Relaxed surfaces of NiB4 (R-3m)

Miller indices refer to the conventional cell with roughly a = 2.9 Å, c = 15.2 Å. A slab's termination, or an adsorbate's site, needn't be the most stable one. Unless it was free, the lattice is the bulk crystal's, which may come from another functional.

A (11-23) slab with H added as an adsorbate (48 B, 1 H and 12 Ni atoms), relaxed in RPBE with the first 35 atoms held:
61
Lattice="6.7475 0 0 0.4163 7.9021 0 0 0 22.4045" pbc="T T F"
Ni 0.427 7.794 6.005
B 2.305 7.508 6.242
B 1.668 1.314 6.374
B 2.979 2.335 6.4
B 5.103 4.94 6.403
B 3.89 3.697 6.481
B 6.271 6.058 6.48
B 3.189 0.527 6.645
B 6.715 4.497 6.883
Ni 4.851 1.708 7.232
Ni 1.587 5.79 7.178
B 0.141 1.281 7.348
B 3.632 5.09 7.497
B 3.261 6.903 7.648
B 6.423 3 7.75
B 4.944 6.11 7.917
B 1.368 2.222 8.037
B 4.13 0.004 8.112
B 0.996 3.986 8.153
Ni 3.013 3.4 8.505
Ni 6.53 7.418 8.501
B 4.981 2.884 8.906
B 1.787 6.867 8.909
B 0.952 0.764 9.141
B 4.506 4.725 9.159
B 6.221 3.923 9.377
B 3.058 7.87 9.393
B 2.232 1.782 9.596
B 5.757 5.763 9.604
Ni 4.255 1.169 9.914
Ni 1.01 5.211 9.991
B 6.255 0.617 10.301
B 3.033 4.599 10.308
B 5.791 2.457 10.528
B 2.623 6.413 10.511
B 0.76 1.665 10.728
B 4.316 5.62 10.765
B 0.3 3.491 11.006
B 3.882 7.421 10.996
Ni 2.298 2.934 11.402
Ni 5.897 6.907 11.399
B 4.358 2.362 11.789
B 1.124 6.361 11.78
B 3.896 4.159 11.872
B 0.313 0.269 11.973
B 5.601 3.39 12.152
B 2.405 7.375 12.232
B 1.605 1.285 12.413
B 5.121 5.118 12.523
Ni 3.642 0.6 12.707
Ni 0.404 4.669 12.696
B 5.669 0.351 13.253
B 2.056 5.867 13.263
B 0.134 1.478 13.398
B 5.181 2.055 13.376
B 1.344 2.709 13.389
B 2.294 4.057 13.451
B 3.594 5.091 13.505
B 3.346 6.793 13.671
Ni 5.242 6.529 13.865
H 4.792 2.544 14.4

A (11-23) slab with H added as an adsorbate (48 B, 1 H and 12 Ni atoms), relaxed in RPBE with the first 35 atoms held:
61
Lattice="6.7475 0 0 0.4163 7.9021 0 0 0 22.4045" pbc="T T F"
Ni 0.427 7.794 6.005
B 2.305 7.508 6.242
B 1.668 1.314 6.374
B 2.979 2.335 6.4
B 5.103 4.94 6.403
B 3.89 3.697 6.481
B 6.271 6.058 6.48
B 3.189 0.527 6.645
B 6.715 4.497 6.883
Ni 4.851 1.708 7.232
Ni 1.587 5.79 7.178
B 0.141 1.281 7.348
B 3.632 5.09 7.497
B 3.261 6.903 7.648
B 6.423 3 7.75
B 4.944 6.11 7.917
B 1.368 2.222 8.037
B 4.13 0.004 8.112
B 0.996 3.986 8.153
Ni 3.013 3.4 8.505
Ni 6.53 7.418 8.501
B 4.981 2.884 8.906
B 1.787 6.867 8.909
B 0.952 0.764 9.141
B 4.506 4.725 9.159
B 6.221 3.923 9.377
B 3.058 7.87 9.393
B 2.232 1.782 9.596
B 5.757 5.763 9.604
Ni 4.255 1.169 9.914
Ni 1.01 5.211 9.991
B 6.255 0.617 10.301
B 3.033 4.599 10.308
B 5.791 2.457 10.528
B 2.623 6.413 10.511
B 0.758 1.658 10.745
B 4.319 5.609 10.763
B 0.273 3.495 10.998
B 3.899 7.415 10.984
Ni 2.238 2.986 11.406
Ni 5.891 6.855 11.403
B 4.246 2.372 11.759
B 1.13 6.367 11.799
B 3.883 4.161 11.887
B 0.322 0.263 11.973
B 5.571 3.376 12.146
B 2.448 7.353 12.177
B 1.641 1.267 12.418
B 5.13 5.09 12.542
Ni 0.426 4.642 12.685
Ni 3.663 0.58 12.765
B 5.3 1.876 13.018
B 2.015 5.85 13.317
B 5.732 0.311 13.442
B 1.39 2.655 13.435
B 0.164 1.417 13.494
B 2.327 3.999 13.523
B 3.627 5.022 13.529
B 3.315 6.761 13.713
Ni 5.212 6.479 13.901
H 2.041 6.602 14.411

A (11-23) slab with OH added as an adsorbate (48 B, 1 H, 12 Ni and 1 O atoms), relaxed in RPBE with the first 35 atoms held:
62
Lattice="6.7475 0 0 0.4163 7.9021 0 0 0 22.4045" pbc="T T F"
Ni 0.427 7.794 6.005
B 2.305 7.508 6.242
B 1.668 1.314 6.374
B 2.979 2.335 6.4
B 5.103 4.94 6.403
B 3.89 3.697 6.481
B 6.271 6.058 6.48
B 3.189 0.527 6.645
B 6.715 4.497 6.883
Ni 4.851 1.708 7.232
Ni 1.587 5.79 7.178
B 0.141 1.281 7.348
B 3.632 5.09 7.497
B 3.261 6.903 7.648
B 6.423 3 7.75
B 4.944 6.11 7.917
B 1.368 2.222 8.037
B 4.13 0.004 8.112
B 0.996 3.986 8.153
Ni 3.013 3.4 8.505
Ni 6.53 7.418 8.501
B 4.981 2.884 8.906
B 1.787 6.867 8.909
B 0.952 0.764 9.141
B 4.506 4.725 9.159
B 6.221 3.923 9.377
B 3.058 7.87 9.393
B 2.232 1.782 9.596
B 5.757 5.763 9.604
Ni 4.255 1.169 9.914
Ni 1.01 5.211 9.991
B 6.255 0.617 10.301
B 3.033 4.599 10.308
B 5.791 2.457 10.528
B 2.623 6.413 10.511
B 0.76 1.657 10.742
B 4.319 5.608 10.764
B 0.276 3.491 10.99
B 3.903 7.41 10.983
Ni 2.245 2.985 11.394
Ni 5.895 6.854 11.396
B 4.253 2.371 11.764
B 1.132 6.371 11.819
B 3.871 4.168 11.902
B 0.335 0.269 11.956
B 5.575 3.373 12.151
B 2.461 7.351 12.181
B 1.657 1.271 12.408
B 5.137 5.098 12.528
Ni 0.418 4.627 12.67
Ni 3.672 0.578 12.762
B 5.305 1.873 13.027
B 1.985 5.835 13.345
B 1.408 2.666 13.426
B 5.756 0.312 13.479
B 0.184 1.43 13.507
B 2.338 4.021 13.506
B 3.631 5.055 13.532
B 3.314 6.818 13.808
Ni 5.222 6.485 13.879
H 1.419 7.468 14.624
O 2.048 6.694 14.697

A (11-23) slab with OH added as an adsorbate (48 B, 1 H, 12 Ni and 1 O atoms), relaxed in RPBE with the first 35 atoms held:
62
Lattice="6.7475 0 0 0.4163 7.9021 0 0 0 22.4045" pbc="T T F"
Ni 0.427 7.794 6.005
B 2.305 7.508 6.242
B 1.668 1.314 6.374
B 2.979 2.335 6.4
B 5.103 4.94 6.403
B 3.89 3.697 6.481
B 6.271 6.058 6.48
B 3.189 0.527 6.645
B 6.715 4.497 6.883
Ni 4.851 1.708 7.232
Ni 1.587 5.79 7.178
B 0.141 1.281 7.348
B 3.632 5.09 7.497
B 3.261 6.903 7.648
B 6.423 3 7.75
B 4.944 6.11 7.917
B 1.368 2.222 8.037
B 4.13 0.004 8.112
B 0.996 3.986 8.153
Ni 3.013 3.4 8.505
Ni 6.53 7.418 8.501
B 4.981 2.884 8.906
B 1.787 6.867 8.909
B 0.952 0.764 9.141
B 4.506 4.725 9.159
B 6.221 3.923 9.377
B 3.058 7.87 9.393
B 2.232 1.782 9.596
B 5.757 5.763 9.604
Ni 4.255 1.169 9.914
Ni 1.01 5.211 9.991
B 6.255 0.617 10.301
B 3.033 4.599 10.308
B 5.791 2.457 10.528
B 2.623 6.413 10.511
B 0.762 1.663 10.732
B 4.317 5.621 10.759
B 0.311 3.486 11.007
B 3.884 7.419 10.989
Ni 2.304 2.923 11.418
Ni 5.893 6.907 11.393
B 4.368 2.375 11.821
B 1.121 6.364 11.775
B 3.895 4.17 11.859
B 0.312 0.276 11.968
B 5.601 3.413 12.138
B 2.405 7.365 12.227
B 1.624 1.277 12.408
B 5.108 5.128 12.524
Ni 3.649 0.589 12.682
Ni 0.39 4.673 12.695
B 5.695 0.331 13.262
B 2.045 5.868 13.255
B 0.169 1.415 13.43
B 5.191 2.062 13.448
B 1.304 2.711 13.387
B 2.262 4.058 13.476
B 3.577 5.082 13.508
B 3.338 6.793 13.667
Ni 5.231 6.525 13.874
O 4.76 2.491 14.706
H 4.11 3.224 14.653

A (11-23) slab (48 B and 12 Ni atoms), relaxed in RPBE with the first 35 atoms held:
60
Lattice="6.7475 0 0 0.4163 7.9021 0 0 0 22.4045" pbc="T T F"
Ni 0.427 7.794 6.005
B 2.305 7.508 6.242
B 1.668 1.314 6.374
B 2.979 2.335 6.4
B 5.103 4.94 6.403
B 3.89 3.697 6.481
B 6.271 6.058 6.48
B 3.189 0.527 6.645
B 6.715 4.497 6.883
Ni 4.851 1.708 7.232
Ni 1.587 5.79 7.178
B 0.141 1.281 7.348
B 3.632 5.09 7.497
B 3.261 6.903 7.648
B 6.423 3 7.75
B 4.944 6.11 7.917
B 1.368 2.222 8.037
B 4.13 0.004 8.112
B 0.996 3.986 8.153
Ni 3.013 3.4 8.505
Ni 6.53 7.418 8.501
B 4.981 2.884 8.906
B 1.787 6.867 8.909
B 0.952 0.764 9.141
B 4.506 4.725 9.159
B 6.221 3.923 9.377
B 3.058 7.87 9.393
B 2.232 1.782 9.596
B 5.757 5.763 9.604
Ni 4.255 1.169 9.914
Ni 1.01 5.211 9.991
B 6.255 0.617 10.301
B 3.033 4.599 10.308
B 5.791 2.457 10.528
B 2.623 6.413 10.511
B 0.759 1.655 10.746
B 4.312 5.616 10.764
B 0.282 3.496 10.999
B 3.893 7.416 10.996
Ni 2.251 2.98 11.398
Ni 5.899 6.864 11.403
B 4.267 2.394 11.752
B 1.134 6.376 11.792
B 3.896 4.158 11.867
B 0.321 0.27 11.987
B 5.589 3.38 12.154
B 2.421 7.378 12.258
B 1.633 1.289 12.409
B 5.122 5.099 12.558
Ni 3.678 0.59 12.728
Ni 0.413 4.673 12.674
B 5.297 1.884 13.021
B 2.074 5.855 13.264
B 5.741 0.322 13.424
B 1.376 2.682 13.423
B 0.161 1.44 13.502
B 2.284 4.045 13.504
B 3.596 5.066 13.529
B 3.374 6.774 13.667
Ni 5.253 6.488 13.899

A (10-11) slab (16 B and 4 Ni atoms), relaxed in RPBE:
20
Lattice="2.923 0 0 -1.4615 5.1288 0 0 0 22.7177" pbc="T T F"
B 0 3.713 7.002
B 0 2.109 7.324
Ni 1.462 5.081 7.609
B 1.462 3.045 7.943
B 1.462 1.357 8.088
B 1.462 4.109 9.459
B 1.462 2.465 9.819
Ni 1.462 0.396 10.021
B 0 3.465 10.462
B 0 1.787 10.741
B 0 4.591 11.977
B 0 2.913 12.256
Ni 0 0.853 12.697
B 1.462 3.913 12.899
B 1.462 2.269 13.259
B 1.462 5.021 14.63
B 1.462 3.334 14.775
Ni 1.462 1.297 15.109
B 0 4.269 15.394
B 0 2.665 15.716

A (10-11) slab with H added as an adsorbate (48 B, 1 H and 12 Ni atoms), relaxed in RPBE with the first 30 atoms held:
61
Lattice="-4.3845 5.1288 0 -4.3845 -5.1288 0 0 0 22.7177" pbc="T T F"
B -7.308 -1.416 5.752
B -4.385 -1.416 5.752
B -1.462 -1.416 5.752
B -4.385 -3.02 6.074
B -5.846 2.109 6.074
B -2.923 2.109 6.074
Ni -5.846 -0.048 6.359
Ni -2.923 -0.048 6.359
Ni -4.385 5.081 6.359
B -5.846 -2.084 6.693
B -2.923 -2.084 6.693
B -4.385 3.045 6.693
B -7.308 1.357 6.838
B -4.385 1.357 6.838
B -1.462 1.357 6.838
B -5.846 -1.02 8.209
B -2.923 -1.02 8.209
B -4.385 4.109 8.209
B -5.846 -2.664 8.569
B -2.923 -2.664 8.569
B -4.385 2.465 8.569
Ni -7.308 0.396 8.771
Ni -4.385 0.396 8.771
Ni -1.462 0.396 8.771
B -7.308 -1.664 9.212
B -4.385 -1.664 9.212
B -1.462 -1.664 9.212
B -4.385 -3.342 9.491
B -5.846 1.787 9.491
B -2.923 1.787 9.491
B -1.462 -0.559 10.719
B -7.315 -0.52 10.733
B -4.377 -0.52 10.733
B -4.381 -2.204 10.99
B -5.846 2.911 11.026
B -2.927 2.925 10.99
Ni -4.427 -4.283 11.425
Ni -2.881 0.846 11.425
Ni -5.846 0.872 11.384
B -5.846 -1.202 11.604
B -2.914 -1.226 11.69
B -4.393 3.902 11.69
B -2.944 -2.891 11.983
B -5.846 -2.795 11.997
B -4.364 2.238 11.983
B -5.846 -1.49 13.428
B -2.797 -0.232 13.353
B -4.511 4.897 13.352
B -2.947 -1.871 13.587
B -4.36 3.258 13.587
Ni -1.462 1.378 13.748
Ni -7.641 1.288 13.828
Ni -4.051 1.288 13.828
B -5.846 0.366 14.136
B -5.846 2.178 14.087
B -7.305 -0.73 14.174
B -4.387 -0.73 14.174
B -1.462 -1.122 14.276
B -4.552 -2.322 14.391
B -2.756 2.807 14.391
H -1.461 -1 15.476

A (10-11) slab with H added as an adsorbate (48 B, 1 H and 12 Ni atoms), relaxed in RPBE with the first 30 atoms held:
61
Lattice="-4.3845 5.1288 0 -4.3845 -5.1288 0 0 0 22.7177" pbc="T T F"
B -7.308 -1.416 5.752
B -4.385 -1.416 5.752
B -1.462 -1.416 5.752
B -4.385 -3.02 6.074
B -5.846 2.109 6.074
B -2.923 2.109 6.074
Ni -5.846 -0.048 6.359
Ni -2.923 -0.048 6.359
Ni -4.385 5.081 6.359
B -5.846 -2.084 6.693
B -2.923 -2.084 6.693
B -4.385 3.045 6.693
B -7.308 1.357 6.838
B -4.385 1.357 6.838
B -1.462 1.357 6.838
B -5.846 -1.02 8.209
B -2.923 -1.02 8.209
B -4.385 4.109 8.209
B -5.846 -2.664 8.569
B -2.923 -2.664 8.569
B -4.385 2.465 8.569
Ni -7.308 0.396 8.771
Ni -4.385 0.396 8.771
Ni -1.462 0.396 8.771
B -7.308 -1.664 9.212
B -4.385 -1.664 9.212
B -1.462 -1.664 9.212
B -4.385 -3.342 9.491
B -5.846 1.787 9.491
B -2.923 1.787 9.491
B -7.31 -0.536 10.726
B -4.385 -0.548 10.717
B -1.46 -0.536 10.726
B -4.385 -2.22 10.998
B -5.854 2.914 11.007
B -2.916 2.914 11.007
Ni -4.385 -4.279 11.435
Ni -5.834 0.845 11.422
Ni -2.935 0.845 11.422
B -5.842 -1.22 11.671
B -2.928 -1.22 11.671
B -4.385 3.917 11.668
B -5.849 -2.87 11.992
B -2.921 -2.87 11.992
B -4.385 2.269 11.997
B -5.883 -0.1 13.376
B -2.887 -0.101 13.376
B -4.385 5.011 13.365
B -5.854 -1.804 13.476
B -2.917 -1.805 13.476
B -4.385 3.333 13.532
Ni -4.384 1.299 13.827
Ni -7.312 1.29 13.888
Ni -1.459 1.29 13.888
B -4.385 -0.832 14.111
B -7.308 -0.859 14.176
B -1.462 -0.86 14.176
B -4.385 -2.455 14.416
B -5.854 2.671 14.484
B -2.916 2.672 14.485
H -4.385 -1.369 15.341

A (10-11) slab (48 B and 12 Ni atoms), relaxed in RPBE with the first 30 atoms held:
60
Lattice="-4.3845 5.1288 0 -4.3845 -5.1288 0 0 0 22.7177" pbc="T T F"
B -7.308 -1.416 5.752
B -4.385 -1.416 5.752
B -1.462 -1.416 5.752
B -4.385 -3.02 6.074
B -5.846 2.109 6.074
B -2.923 2.109 6.074
Ni -5.846 -0.048 6.359
Ni -2.923 -0.048 6.359
Ni -4.385 5.081 6.359
B -5.846 -2.084 6.693
B -2.923 -2.084 6.693
B -4.385 3.045 6.693
B -7.308 1.357 6.838
B -4.385 1.357 6.838
B -1.462 1.357 6.838
B -5.846 -1.02 8.209
B -2.923 -1.02 8.209
B -4.385 4.109 8.209
B -5.846 -2.664 8.569
B -2.923 -2.664 8.569
B -4.385 2.465 8.569
Ni -7.308 0.396 8.771
Ni -4.385 0.396 8.771
Ni -1.462 0.396 8.771
B -7.308 -1.664 9.212
B -4.385 -1.664 9.212
B -1.462 -1.664 9.212
B -4.385 -3.342 9.491
B -5.846 1.787 9.491
B -2.923 1.787 9.491
B -1.462 -0.552 10.731
B -7.321 -0.523 10.732
B -4.372 -0.523 10.732
B -4.392 -2.206 10.985
B -5.846 2.913 11.039
B -2.915 2.923 10.985
Ni -5.846 0.875 11.369
Ni -4.419 -4.273 11.458
Ni -2.889 0.856 11.458
B -5.846 -1.203 11.59
B -2.924 -1.223 11.662
B -4.383 3.906 11.662
B -2.944 -2.887 12.006
B -5.846 -2.793 12.004
B -4.364 2.241 12.005
B -5.846 -1.445 13.394
B -2.815 -0.194 13.4
B -4.493 4.935 13.4
B -2.959 -1.847 13.603
B -4.349 3.282 13.603
Ni -1.462 1.366 13.787
Ni -3.258 -3.794 13.877
Ni -4.05 1.335 13.877
B -1.462 -1.114 14.063
B -5.846 0.422 14.137
B -7.284 -0.695 14.173
B -4.409 -0.695 14.173
B -5.846 2.289 14.213
B -4.585 -2.287 14.405
B -2.723 2.842 14.405

A (10-11) slab with CO added as an adsorbate (48 B, 1 C, 12 Ni and 1 O atoms), relaxed in RPBE with the first 30 atoms held:
62
Lattice="-4.3845 5.1288 0 -4.3845 -5.1288 0 0 0 22.7177" pbc="T T F"
B -7.308 -1.416 5.752
B -4.385 -1.416 5.752
B -1.462 -1.416 5.752
B -4.385 -3.02 6.074
B -5.846 2.109 6.074
B -2.923 2.109 6.074
Ni -5.846 -0.048 6.359
Ni -2.923 -0.048 6.359
Ni -4.385 5.081 6.359
B -5.846 -2.084 6.693
B -2.923 -2.084 6.693
B -4.385 3.045 6.693
B -7.308 1.357 6.838
B -4.385 1.357 6.838
B -1.462 1.357 6.838
B -5.846 -1.02 8.209
B -2.923 -1.02 8.209
B -4.385 4.109 8.209
B -5.846 -2.664 8.569
B -2.923 -2.664 8.569
B -4.385 2.465 8.569
Ni -7.308 0.396 8.771
Ni -4.385 0.396 8.771
Ni -1.462 0.396 8.771
B -7.308 -1.664 9.212
B -4.385 -1.664 9.212
B -1.462 -1.664 9.212
B -4.385 -3.342 9.491
B -5.846 1.787 9.491
B -2.923 1.787 9.491
B -7.315 -0.529 10.725
B -4.384 -0.55 10.717
B -1.455 -0.529 10.725
B -4.385 -2.221 11.006
B -5.848 2.918 11.004
B -2.921 2.918 11.004
Ni -5.836 0.846 11.424
Ni -2.933 0.846 11.424
Ni -4.385 -4.274 11.459
B -5.839 -1.221 11.659
B -2.93 -1.221 11.659
B -4.385 3.923 11.657
B -5.861 -2.862 12.005
B -2.908 -2.863 12.005
B -4.384 2.284 12.008
B -5.824 -0.139 13.351
B -2.946 -0.139 13.351
B -5.864 -1.81 13.542
B -2.905 -1.81 13.541
B -4.385 3.371 13.496
B -4.385 5.092 13.454
Ni -7.198 1.286 13.824
Ni -1.571 1.286 13.824
Ni -4.385 1.315 13.871
B -4.385 -0.827 14.097
B -7.311 -0.838 14.178
B -1.458 -0.838 14.178
B -5.806 2.7 14.474
B -2.964 2.7 14.474
B -4.384 -2.452 14.593
C -4.384 -2.741 16.049
O -4.384 -2.937 17.19
